Relaxed structures: amorphous SiO2/HfO2 with an oxide layer of 50% La and 50% Tc

Each slab has the added oxide between SiO2 below and HfO2 above. Learned potentials melted, quenched and relaxed it. DFT then relaxed only its middle, for up to 12 steps.

A slab (Hf24La4O116Si24Tc4), relaxed in r2SCAN:
172
Lattice="10.5 0 0 0 10.5 0 0 0 31" pbc="T T F"
O 2.688 8.373 5.253
O 5.634 8.903 5.293
O 8.114 7.74 5.35
O 8.917 5.226 5.585
O 0.233 7.231 5.574
O 9.83 2.774 5.797
O 2.514 5.866 5.923
O 7.098 3.295 6.001
Si 9.237 6.753 6.013
Si 4.132 8.754 5.955
O 1.936 1.716 6.073
Si 1.753 7.309 6.1
Si 7.04 8.724 6.097
O 4.945 4.82 6.243
O 4.581 2.198 6.263
Si 8.638 3.799 6.298
O 7.721 10.191 6.316
Si 0.407 1.832 6.625
O 3.812 10.216 6.563
O 10.269 0.332 6.669
Si 5.612 3.394 6.667
Si 3.354 1.25 6.774
Si 3.883 5.871 6.818
O 4.424 7.41 6.843
Si 8.854 0.055 7.429
O 9.16 6.843 7.636
O 6.888 8.104 7.619
O 1.863 7.658 7.72
O 8.757 3.938 7.925
O 0.353 2.418 8.163
O 3.043 1.366 8.343
O 8.46 1.379 8.279
O 5.71 3.415 8.271
O 3.432 5.638 8.373
Si 8.254 7.881 8.49
O 9.001 9.326 8.473
Si 9.342 2.672 8.757
Si 2.546 6.866 8.998
Si 3.526 1.674 9.844
Si 5.457 2.971 9.782
O 3.502 7.792 9.927
O 5.159 1.336 9.953
O 1.348 6.314 9.964
O 7.822 7.466 9.99
O 3.858 3.284 10.101
O 9.519 2.733 10.329
O 6.686 3.523 10.687
O 2.476 1.055 10.897
Si 1.683 5.622 11.395
Si 3.963 7.229 11.397
Si 7.097 7.745 11.448
O 0.801 4.287 11.453
O 3.308 5.707 11.526
O 5.558 7.159 11.481
Si 10.202 3.155 11.72
O 6.904 9.349 11.67
O 7.637 1.368 11.892
Si 7.342 2.938 12.067
Si 2.179 1.364 12.481
O 0.599 2.038 12.504
O 8.81 3.615 12.517
O 3.156 8.1 12.529
O 7.977 7.064 12.596
Si 7.094 0.057 12.723
O 1.159 6.39 12.737
O 3.502 2.286 12.898
O 6.136 3.126 13.166
O 5.604 0.569 13.296
O 1.982 0.202 13.511
Si 4.97 2.039 13.539
Si 1.989 7.607 13.576
O 8.166 10.227 13.851
O 0.622 8.384 13.984
La 9.473 6.471 14.135
La 10.346 0.005 14.465
O 2.679 7.059 14.907
O 4.716 2.305 15.167
O 7.85 4.682 15.183
O 0.419 4.632 15.433
O 0.103 1.942 16.002
O 5.722 0.069 16.302
O 9.481 7.185 16.282
O 3.049 0.328 16.504
O 5.405 4.926 16.458
Tc 4.497 1.165 16.568
O 2.469 3.221 16.587
Tc 7.007 4.424 16.641
Tc 0.778 3.507 16.683
O 9.748 9.996 16.807
La 2.803 6.948 17.099
O 7.138 2.751 17.199
O 7.74 5.404 17.832
O 4.567 8.773 17.798
O 7.431 8.784 17.845
O 9.965 3.482 17.872
Hf 9.591 8.238 17.852
Hf 9.94 1.062 18.024
O 1.547 5.193 17.974
O 4.761 1.848 18.141
O 1.099 8.118 18.224
O 1.204 1.733 18.437
Tc 5.97 8.696 18.779
O 5.988 6.909 18.958
O 6.083 10.446 19.321
O 8.444 1.161 19.392
Hf 6.703 2.259 19.366
O 5.764 4.093 19.444
O 10.247 9.968 19.405
O 8.66 7.13 19.619
O 3.124 7.05 19.693
O 3.116 3.651 19.85
O 8.142 3.688 19.944
Hf 1.854 5.33 19.93
Hf 7.188 5.504 20.028
O 2.532 0.097 20.057
Hf 1.564 8.818 20.171
Hf 1.825 2.06 20.292
O 0.607 3.922 20.575
O 0.718 6.814 20.708
O 5.512 8.493 20.663
O 5.692 2.135 21.071
Hf 9.31 0.118 21.25
La 4.534 0.113 21.273
Hf 4.505 3.769 21.293
O 0.178 1.638 21.365
Hf 4.227 7.081 21.418
Hf 9.413 3.398 21.464
O 5.681 5.585 21.461
Hf 9.475 7.382 21.462
O 0.213 9.085 21.639
O 3.053 5.383 21.826
O 8.493 5.452 21.791
O 3.138 2.083 21.897
O 3.006 8.686 21.856
O 8.187 8.977 21.86
O 8.234 1.813 21.954
O 4.205 0.153 23.549
O 9.454 0.155 23.548
O 4.2 3.663 23.546
O 9.451 3.655 23.549
O 4.207 7.155 23.546
O 9.455 7.158 23.546
O 1.679 0.157 23.744
O 6.929 0.156 23.74
O 1.675 3.656 23.744
O 6.926 3.657 23.743
O 1.681 7.158 23.738
O 6.93 7.158 23.745
Hf 2.791 1.907 24.033
Hf 8.043 1.907 24.032
Hf 2.794 5.408 24.03
Hf 8.042 5.407 24.032
Hf 2.798 8.908 24.032
Hf 8.047 8.907 24.033
Hf 0.209 0.154 25.132
Hf 5.462 0.155 25.13
Hf 0.205 3.655 25.132
Hf 5.455 3.657 25.13
Hf 0.212 7.157 25.128
Hf 5.46 7.157 25.132
O 4.165 1.912 25.501
O 9.414 1.907 25.505
O 4.162 5.41 25.507
O 9.415 5.41 25.503
O 4.171 8.906 25.506
O 9.421 8.908 25.506
O 1.355 1.906 25.559
O 6.605 1.905 25.555
O 1.356 5.407 25.553
O 6.604 5.405 25.556
O 1.362 8.905 25.555
O 6.612 8.908 25.558

A slab (Hf24La4O116Si24Tc4), relaxed in r2SCAN:
172
Lattice="10.5 0 0 0 10.5 0 0 0 31" pbc="T T F"
O 8.064 9.692 5.169
O 6.904 7.275 5.41
O 8.141 2.042 5.61
O 1.685 6.778 5.68
O 9.667 7.594 5.685
O 1.143 9.414 5.674
O 4.306 6.373 5.807
Si 8.178 8.204 5.874
O 1.596 1.596 5.988
O 2.412 4.269 6.048
Si 8.206 0.493 6.164
Si 0.683 7.931 6.208
Si 2.838 5.842 6.334
O 10.346 3.455 6.363
Si 5.647 7.048 6.463
Si 0.858 0.258 6.556
Si 1.409 3.101 6.621
O 9.749 0.4 6.678
Si 8.802 3.103 6.687
O 8.108 4.556 6.862
O 5.395 8.51 7.192
O 6.993 0.261 7.259
O 7.948 8.412 7.495
O 6.148 6.028 7.611
O 0.767 7.976 7.838
O 2.857 6.079 7.928
Si 6.639 9.309 7.927
O 8.52 2.298 8.084
O 1.36 10.481 8.079
O 1.627 2.932 8.208
Si 7.375 5.182 8.179
Si 0.899 9.18 8.929
O 6.852 3.969 9.113
O 8.358 6.111 9.101
Si 7.808 2.679 9.517
Si 3.049 5.874 9.493
O 6.198 9.063 9.457
Si 2.523 2.862 9.611
O 3.619 1.708 9.733
O 4.2 6.991 9.742
O 10.037 9.541 9.711
O 3.316 4.314 9.78
O 2.013 8.859 10.07
O 6.942 1.527 10.179
Si 5.419 7.857 10.27
O 8.938 3.28 10.54
O 1.848 6.315 10.5
Si 7.987 6.612 10.589
O 6.367 6.63 10.777
O 1.537 2.7 10.916
O 8.306 8.129 10.942
La 5.068 0.945 11.246
Si 9.608 9.019 11.178
Si 1.744 7.754 11.252
O 4.919 8.822 11.45
O 8.492 5.645 11.75
O 0.233 8.007 11.763
Si 8.984 4.07 11.964
O 9.223 10.207 12.173
Si 1.023 2.982 12.422
O 0.047 4.283 12.39
O 2.738 7.889 12.498
O 10.439 1.886 12.943
Si 4.258 8.348 12.9
O 4.768 2.568 12.95
O 7.861 3.589 12.99
La 6.178 5.071 13.278
Si 9.981 0.423 13.421
O 2.25 3.13 13.478
O 5.074 7.123 13.504
O 4.343 9.782 13.612
O 0.861 10.162 13.758
Si 3.712 2.804 14.148
O 8.98 0.29 14.715
O 0.11 7.588 14.785
O 4.413 4.151 14.901
O 1.894 5.477 14.915
O 9.697 4.916 15.036
O 3.564 1.694 15.323
Tc 0.403 5.996 15.467
Hf 0.95 9.377 15.554
O 6.513 5.478 15.689
La 4.681 9.903 15.851
O 6.91 8.577 16.073
O 2.678 8.892 16.095
Si 5.321 4.507 16.24
O 1.193 1.021 16.326
Hf 8.255 10.001 16.41
O 2.473 3.582 16.855
O 10.015 9.274 16.879
O 5.715 3.167 17.015
O 6.74 0.661 17.083
Tc 2.397 1.902 17.184
O 0.465 6.129 17.216
O 4.675 5.614 17.258
Hf 6.285 7.057 17.318
O 3.856 0.958 17.724
O 9.402 1.37 17.829
O 9.051 4.109 17.914
O 8.126 6.793 17.877
O 4.849 8.452 17.87
Hf 5.665 1.704 18.399
O 8.392 9.413 18.721
O 1.747 2.041 18.765
Tc 8.997 2.66 18.841
La 3.119 5.22 18.93
Hf 9.51 5.999 18.984
O 7.393 2.439 19.456
O 4.696 3.167 19.53
O 5.857 6.926 19.618
O 0.908 5.402 19.687
O 5.772 10.448 19.729
Hf 4.515 8.628 19.828
O 10.203 7.679 19.938
O 0.296 10.257 19.937
O 10.103 2.957 20.104
Tc 9.292 9.37 20.15
O 2.983 7.182 20.289
O 3.092 9.875 20.379
O 8.295 5.666 20.505
O 8.558 0.374 20.934
O 2.929 4.488 21.194
Hf 6.783 6.579 21.341
Hf 1.271 6.84 21.287
O 8.101 8.488 21.272
Hf 1.725 0.093 21.533
Hf 4.51 3.222 21.463
Hf 1.266 3.374 21.521
Hf 6.671 10.37 21.512
O 2.844 1.944 21.559
O 5.584 8.599 21.79
O 5.595 5.034 21.928
O 0.384 1.586 22.02
O 5.648 1.557 21.99
O 0.708 8.7 21.981
O 0.406 5.136 22.08
O 6.894 3.349 23.629
O 1.639 3.352 23.621
O 1.643 6.848 23.621
O 6.894 6.842 23.626
O 1.639 10.345 23.62
O 6.888 10.352 23.628
O 4.364 3.348 23.814
O 9.615 3.352 23.825
O 4.367 6.848 23.822
O 9.616 6.852 23.817
O 9.609 10.348 23.812
O 4.363 10.351 23.823
Hf 0.224 1.598 24.101
Hf 5.479 1.6 24.112
Hf 0.23 5.102 24.106
Hf 5.481 5.098 24.109
Hf 0.228 8.602 24.102
Hf 5.477 8.6 24.109
Hf 2.891 3.348 25.205
Hf 8.143 3.349 25.215
Hf 2.891 6.847 25.208
Hf 8.144 6.849 25.21
Hf 2.888 10.348 25.207
Hf 8.142 10.348 25.209
O 1.592 1.598 25.573
O 4.033 1.603 25.633
O 6.845 1.603 25.588
O 9.287 1.594 25.629
O 1.593 5.104 25.583
O 4.035 5.094 25.628
O 6.846 5.098 25.587
O 9.289 5.104 25.634
O 1.596 8.6 25.578
O 4.037 8.598 25.633
O 6.848 8.598 25.579
O 9.29 8.601 25.63

A slab (Hf24La4O116Si24Tc4), relaxed in r2SCAN:
172
Lattice="10.5 0 0 0 10.5 0 0 0 31" pbc="T T F"
O 3.106 8.949 5.187
O 0.48 10.253 5.216
O 5.95 8.423 5.339
O 4.925 0.256 5.668
O 8.492 9.428 5.775
O 8.967 1.576 5.917
Si 4.584 9.181 5.865
Si 1.683 9.349 5.91
O 7.892 6.78 6.014
Si 9.61 0.079 6.095
Si 7.364 8.308 6.183
O 0.907 7.991 6.304
O 6.48 2.259 6.431
O 8.209 4.13 6.607
O 10.202 5.732 6.726
Si 8.014 2.541 6.839
Si 5.309 1.259 6.872
Si 8.597 5.654 6.957
O 3.987 2.076 7.241
O 2.145 10.183 7.222
Si 0.682 6.831 7.382
O 4.511 8.769 7.459
O 10.131 0.107 7.652
O 2.105 6.207 7.754
O 7.072 8.589 7.766
O 5.833 0.377 8.135
Si 1.116 0.447 8.216
O 1.533 2.036 8.201
O 8.243 2.182 8.411
Si 3.064 2.583 8.439
Si 5.747 9.278 8.405
O 3.358 4.165 8.506
O 8.265 6.064 8.507
O 0.012 7.313 8.787
Si 2.675 5.5 9.074
Si 9.137 6.984 9.587
O 1.242 10.272 9.675
O 3.544 1.917 9.825
O 3.783 6.412 9.793
O 5.515 8.592 9.835
O 1.371 4.994 9.911
Si 8.675 2.108 9.963
O 8.556 8.377 10.246
O 9.776 3.263 10.324
O 9.13 0.591 10.395
Si 4.338 7.734 10.562
O 9.501 5.899 10.743
O 3.14 8.765 10.7
O 7.289 2.375 10.831
Si 0.041 4.655 10.78
Si 1.907 9.735 11.058
Si 8.525 9.747 11.176
Si 3.408 1.795 11.427
O 6.988 10.307 11.508
O 2.479 0.55 11.804
Si 6.506 1.307 11.781
O 4.937 1.492 11.892
O 4.987 7.185 11.948
O 2.855 3.178 12.031
O 0.961 8.879 12.004
O 0.616 4.531 12.279
O 9.13 9.484 12.625
O 5.692 4.636 12.674
O 3.128 5.575 12.764
Si 2.092 4.309 12.926
Si 4.633 6.066 13.057
O 8.459 4.395 13.196
O 6.966 1.965 13.299
Si 10.483 8.833 13.357
Tc 6.956 3.751 13.541
O 10.236 7.316 13.839
O 2.751 1.768 14.123
O 1.737 4.13 14.477
O 5.139 6.326 14.506
O 0.555 9.745 14.536
O 6.721 4.008 15.172
La 10.45 5.718 15.425
O 7.478 10.144 15.485
Tc 2.717 2.533 15.619
O 3.916 3.76 15.883
O 1.177 2.398 16.433
O 3.519 1.176 16.464
O 1.107 7.356 16.619
O 3.595 7.327 16.723
La 1.437 9.765 16.657
La 5.518 5.841 16.782
Tc 7.463 0.233 17.06
O 7.72 6.454 17.091
O 8.885 1.113 17.332
O 6.084 1.321 17.26
O 9.431 4.5 17.283
O 1.466 5.038 17.267
Tc 2.41 6.484 17.704
Si 8.182 5.215 18.017
O 6.85 4.262 18.134
O 7.161 9.425 18.15
O 10.495 9.467 18.227
O 3.697 5.339 18.281
O 3.397 9.895 18.304
Hf 4.301 1.162 18.409
O 2.77 2.369 18.925
La 0.286 3.272 18.869
O 2.128 7.423 19.161
O 8.501 5.38 19.644
O 5.273 2.538 19.803
O 8.659 2.736 19.891
O 5.265 7.909 19.964
O 5.182 10.498 19.959
O 1.742 4.752 20.064
O 8.61 7.957 20.057
Hf 10.233 9.225 20.142
O 8.593 0 20.186
Hf 3.572 3.853 20.248
O 5.242 5.064 20.217
Hf 3.539 9.066 20.215
Hf 6.973 3.786 20.252
O 1.698 10.012 20.283
Hf 6.956 9.042 20.408
O 0.329 2.198 21.047
O 0.199 7.528 21.255
Hf 8.896 1.443 21.482
Hf 8.75 6.421 21.477
O 3.279 7.472 21.506
Hf 1.765 0.98 21.627
Hf 5.275 1.23 21.611
O 3.406 2.284 21.59
Hf 1.606 6.131 21.559
Hf 5.157 6.517 21.559
O 6.982 2.322 21.752
O 6.944 7.537 21.825
O 7.156 5.01 21.938
O 3.456 4.995 22.031
O 3.6 10.237 21.988
O 6.754 10.24 22.033
O 10.403 10.384 22.041
O 10.358 5.13 22.061
O 1.702 0.961 23.664
O 5.203 0.961 23.668
O 8.703 0.962 23.668
O 1.704 6.213 23.674
O 5.203 6.209 23.671
O 8.707 6.213 23.67
O 1.706 3.685 23.863
O 5.205 3.682 23.864
O 8.706 3.686 23.868
O 1.706 8.934 23.866
O 5.206 8.932 23.862
O 8.705 8.934 23.864
Hf 3.457 10.047 24.148
Hf 10.454 10.049 24.149
Hf 3.456 4.799 24.153
Hf 6.956 4.798 24.153
Hf 10.456 4.801 24.155
Hf 6.957 10.048 24.151
Hf 1.706 2.211 25.25
Hf 5.205 2.21 25.254
Hf 8.705 2.21 25.254
Hf 1.704 7.463 25.258
Hf 5.205 7.461 25.255
Hf 8.705 7.462 25.255
O 3.455 0.915 25.619
O 6.956 0.914 25.625
O 10.455 0.915 25.621
O 3.457 6.165 25.627
O 6.956 6.166 25.624
O 10.454 6.167 25.629
O 3.455 3.357 25.678
O 6.954 3.356 25.68
O 10.458 3.356 25.678
O 3.456 8.608 25.679
O 6.953 8.607 25.679
O 10.454 8.609 25.678

A slab (Hf24La4O116Si24Tc4), relaxed in r2SCAN:
172
Lattice="10.5 0 0 0 10.5 0 0 0 31" pbc="T T F"
O 5.563 3.87 5.231
O 8.309 4.967 5.245
O 2.836 3.386 5.465
O 0.028 6.51 5.505
O 0.514 9.245 5.621
O 0.252 3.848 5.729
O 1.137 1.319 5.923
Si 7.028 4.199 5.933
Si 9.777 5.136 5.967
O 6.629 0.207 6.125
O 9.182 0.542 6.144
O 7.637 2.713 6.141
Si 4.324 3.213 6.107
O 4.456 1.588 6.236
Si 1.472 2.885 6.202
Si 0.607 7.782 6.335
O 4.326 9.26 6.285
Si 0.201 0.11 6.456
Si 7.81 1.194 6.641
Si 5.103 0.162 6.677
O 2.194 7.564 6.653
O 6.644 5.121 7.228
Si 3.623 8.075 7.224
O 4.559 6.758 7.437
O 4.365 4.037 7.53
O 9.522 5.233 7.554
O 10.154 7.907 7.658
O 1.792 2.909 7.793
Si 5.218 5.362 7.996
O 0.399 10.289 8.077
O 7.838 1.337 8.243
O 5.194 0.178 8.285
O 3.38 8.829 8.649
Si 10.381 8.952 8.89
Si 9.37 4.824 9.09
Si 1.541 3.314 9.317
O 8.053 3.893 9.298
Si 4.466 9.76 9.43
Si 7.884 2.281 9.53
O 0.048 3.831 9.468
O 5.408 5.343 9.586
O 2.487 4.524 9.837
O 9.118 9.332 9.85
O 0.871 8.136 9.881
O 9.573 6.113 10.064
O 5.489 8.749 10.168
O 6.504 1.99 10.276
O 1.575 2.109 10.418
O 9.1 1.777 10.479
O 3.754 0.123 10.593
Si 0.189 7.016 10.861
O 4.325 2.704 11.198
Si 5.448 5.358 11.211
Si 2.472 5.034 11.388
Si 8.967 9.146 11.464
O 1.378 6.218 11.555
O 6.238 6.693 11.647
Si 5.949 8.271 11.648
Si 3.857 1.258 11.729
Si 6.011 2.511 11.738
O 3.934 5.545 11.781
O 6.24 4.128 11.921
O 7.424 8.983 11.861
Si 1.423 2.37 12.028
O 9.847 7.884 11.955
Si 9.053 1.556 12.073
O 1.906 3.869 12.367
O 9.319 10.459 12.356
O 5.262 1.196 12.646
O 2.486 1.277 12.629
O 7.569 1.98 12.593
O 10.436 2.209 12.677
O 5.203 8.882 12.913
La 6.683 10.274 13.961
O 7.987 8.326 14.877
O 8.561 1.27 14.952
O 3.127 7.852 15.033
O 6.679 3.344 15.23
O 2.452 2.708 15.374
O 4.846 9.924 15.623
O 4.089 4.854 15.96
La 0.511 1.33 16.097
Tc 7.735 2.359 16.134
O 9.525 3.049 16.216
Tc 3.571 8.935 16.227
O 10.272 7.276 16.38
Tc 8.815 8.211 16.397
O 9.657 9.766 16.441
Tc 2.84 3.83 16.632
O 2.219 9.94 16.597
O 1.706 5.156 16.736
O 6.811 1.083 16.817
O 7.964 6.243 16.762
La 9.865 5.079 17.442
La 6.063 5.251 17.426
O 4.181 8.038 17.595
O 1.278 2.824 17.685
O 4.011 3.136 17.797
O 7.675 3.396 17.751
O 7.794 8.557 17.767
O 6.068 6.798 19.378
O 9.703 6.781 19.433
O 9.586 1.628 19.485
O 2.643 1.586 19.626
O 6.082 1.679 19.605
O 9.656 4.127 19.579
O 6.017 4.19 19.571
O 2.524 6.848 19.592
O 2.548 9.318 19.627
O 2.573 4.106 19.72
O 6.055 9.295 19.697
O 9.638 9.284 19.669
Hf 0.922 2.751 19.867
Hf 7.844 2.765 19.874
Hf 4.29 8.07 19.881
Hf 7.829 8.121 19.873
Hf 4.309 2.777 19.959
Hf 0.857 8.038 20.031
Hf 2.605 0.193 21.123
Hf 6.086 0.228 21.116
Hf 9.597 0.227 21.089
Hf 2.578 5.473 21.143
Hf 6.084 5.489 21.116
Hf 9.608 5.453 21.128
O 7.848 6.599 21.248
O 0.834 1.318 21.33
O 7.862 1.327 21.334
O 4.369 6.611 21.308
O 4.352 1.326 21.418
O 7.844 4.056 21.509
O 0.805 6.612 21.453
O 0.804 4.059 21.564
O 4.371 4.074 21.583
O 0.854 9.309 21.603
O 4.298 9.296 21.556
O 7.849 9.312 21.55
O 2.583 10.459 23.239
O 6.088 10.457 23.239
O 9.587 10.46 23.24
O 2.592 5.209 23.253
O 6.091 5.208 23.253
O 9.594 5.214 23.259
O 2.587 2.682 23.444
O 6.09 2.681 23.441
O 9.59 2.686 23.447
O 2.592 7.929 23.436
O 6.09 7.927 23.437
O 9.591 7.932 23.445
Hf 0.84 3.8 23.74
Hf 4.34 3.797 23.733
Hf 7.84 3.8 23.738
Hf 0.842 9.048 23.721
Hf 4.341 9.046 23.719
Hf 7.839 9.045 23.723
Hf 2.587 1.207 24.827
Hf 6.088 1.207 24.826
Hf 9.587 1.207 24.829
Hf 2.593 6.463 24.834
Hf 6.091 6.461 24.835
Hf 9.593 6.464 24.841
O 0.848 5.167 25.216
O 4.343 5.166 25.208
O 7.841 5.166 25.213
O 0.835 10.413 25.196
O 4.338 10.414 25.191
O 7.837 10.413 25.195
O 0.838 2.354 25.262
O 4.338 2.355 25.256
O 7.837 2.355 25.26
O 0.845 7.61 25.255
O 4.341 7.611 25.255
O 7.839 7.609 25.256

A slab (Hf24La4O116Si24Tc4), relaxed in r2SCAN:
172
Lattice="10.5 0 0 0 10.5 0 0 0 31" pbc="T T F"
O 8.124 0.929 5.257
O 7.974 6.078 5.401
O 0.269 1.223 5.529
O 9.106 3.44 5.458
O 7.489 8.835 5.474
O 5.513 0.102 5.57
Si 9.298 1.867 5.895
Si 7.098 10.354 5.919
O 2.879 0.58 6.069
O 4.642 2.486 6.162
Si 8.251 4.642 6.18
O 5.643 7.14 6.194
Si 7.268 7.373 6.155
O 1.047 9.253 6.334
Si 1.318 0.357 6.45
O 6.774 4.021 6.38
O 4.247 4.987 6.417
Si 4.408 0.924 6.454
O 2.831 7.26 6.513
Si 5.257 3.793 6.848
Si 4.265 6.544 6.837
Si 1.547 7.996 7.24
O 7.22 0.104 7.531
O 9.171 1.807 7.515
O 0.276 7.023 7.523
O 9.016 5.047 7.569
O 8.074 7.434 7.588
O 4.71 0.629 8.044
O 1.049 0.831 7.987
Si 9.333 6.546 8.143
O 5.75 8.758 8.347
O 5.366 3.629 8.461
O 4.401 6.579 8.459
O 2.059 8.61 8.648
Si 6.03 10.327 8.585
Si 10.263 1.562 8.668
O 2.837 3.448 9.021
O 0.167 3.054 9.154
Si 5.137 7.696 9.428
Si 4.318 3.526 9.654
O 9.399 6.554 9.753
O 9.782 0.58 9.886
Si 1.508 3.467 9.929
O 6.484 0.342 10.032
Si 2.513 8.779 10.155
O 4.085 8.557 10.306
O 1.37 4.954 10.508
O 4.397 2.2 10.569
O 4.412 4.805 10.632
O 6.177 7.229 10.567
O 2.167 10.281 10.592
O 1.807 7.614 11.007
O 1.53 2.391 11.158
O 9.659 8.669 11.223
O 7.719 2.553 11.284
Si 9.39 7.075 11.292
Si 9.611 10.287 11.316
Si 7.022 1.116 11.381
Si 1.589 6.137 11.59
Si 1.783 0.874 11.703
O 8.184 0.114 11.964
O 8.075 6.519 12.059
Si 4.359 1.976 12.177
Si 4.286 4.968 12.245
O 0.054 6.283 12.167
Si 6.498 7.068 12.198
O 0.354 0.321 12.275
O 5.724 1.161 12.416
O 2.862 5.751 12.521
O 3.075 1.074 12.671
O 5.55 5.824 12.718
La 9.154 3.616 12.778
O 4.242 3.456 12.86
O 6.455 8.228 13.262
O 6.904 3.535 13.841
O 0.994 4.303 13.847
O 9.746 2.064 14.175
O 7.167 0.93 14.397
O 1.369 9.59 14.756
O 8.957 5.003 14.911
Tc 6.63 2.385 15.087
O 3.465 8.102 15.267
Hf 10.319 0.637 15.385
Tc 1.497 4.809 15.402
O 4.955 2.542 15.546
O 3.166 4.779 15.47
La 6.849 9.137 15.505
O 9.065 9.742 15.638
O 0.95 6.399 15.817
Tc 2.686 9.445 15.912
O 4.039 0.034 15.993
O 6.426 5.585 16.036
O 7.678 3.12 16.31
Tc 8.084 5.571 16.29
O 8.545 7.238 16.431
O 1.624 0.781 16.468
O 0.86 3.714 16.594
O 6.484 0.843 16.748
O 9.731 1.541 17.18
Hf 4.701 1.616 17.574
O 6.082 8.682 17.602
O 2.253 8.884 17.565
O 8.655 4.965 17.822
Hf 7.845 1.758 18.044
Hf 1.082 2.025 17.96
O 3.052 2.781 18.044
La 0.159 7.362 18.057
O 5.998 2.64 18.495
O 1.449 5.599 19.133
O 7.662 0.094 19.239
O 4.5 0.317 19.198
O 1.426 0.485 19.263
O 4.464 5.224 19.382
Hf 6.167 9.029 19.474
O 8.553 2.56 19.73
Hf 2.837 4.194 19.653
Hf 2.759 9.443 19.721
O 0.911 2.96 19.767
O 9.669 6.866 19.853
O 6.637 7.238 20.145
O 1.409 8.151 20.187
O 4.314 8.285 20.175
La 8.094 5.08 20.373
Hf 4.882 6.375 20.906
Hf 7.991 1.124 21.032
O 3.17 2.594 20.959
Hf 0.874 6.326 20.99
Hf 4.803 1.401 21.11
Hf 1.235 1.456 21.065
O 6.41 2.39 21.271
O 9.937 0.516 21.432
O 2.788 5.411 21.426
O 6.285 10.31 21.428
O 2.816 0.01 21.453
O 10.038 4.971 21.58
O 6.211 5.107 21.597
O 1.116 1.171 23.159
O 4.616 1.178 23.155
O 8.116 1.178 23.157
O 1.12 6.421 23.163
O 4.617 6.429 23.16
O 8.116 6.43 23.163
O 1.117 9.145 23.344
O 1.118 3.895 23.353
O 4.617 3.903 23.356
O 8.12 3.904 23.351
O 4.618 9.152 23.358
O 8.116 9.152 23.356
Hf 2.867 5.016 23.645
Hf 6.368 5.021 23.641
Hf 9.87 5.019 23.644
Hf 2.866 10.265 23.637
Hf 6.366 10.268 23.643
Hf 9.868 10.267 23.638
Hf 1.116 2.427 24.744
Hf 4.616 2.43 24.741
Hf 8.117 2.434 24.74
Hf 1.117 7.682 24.742
Hf 4.616 7.68 24.747
Hf 8.116 7.684 24.747
O 2.865 1.135 25.109
O 6.364 1.14 25.112
O 9.866 1.137 25.111
O 2.869 6.388 25.117
O 6.365 6.389 25.115
O 9.867 6.39 25.116
O 2.865 3.577 25.173
O 6.369 3.58 25.166
O 9.867 3.579 25.17
O 2.862 8.83 25.168
O 6.367 8.831 25.175
O 9.87 8.832 25.167
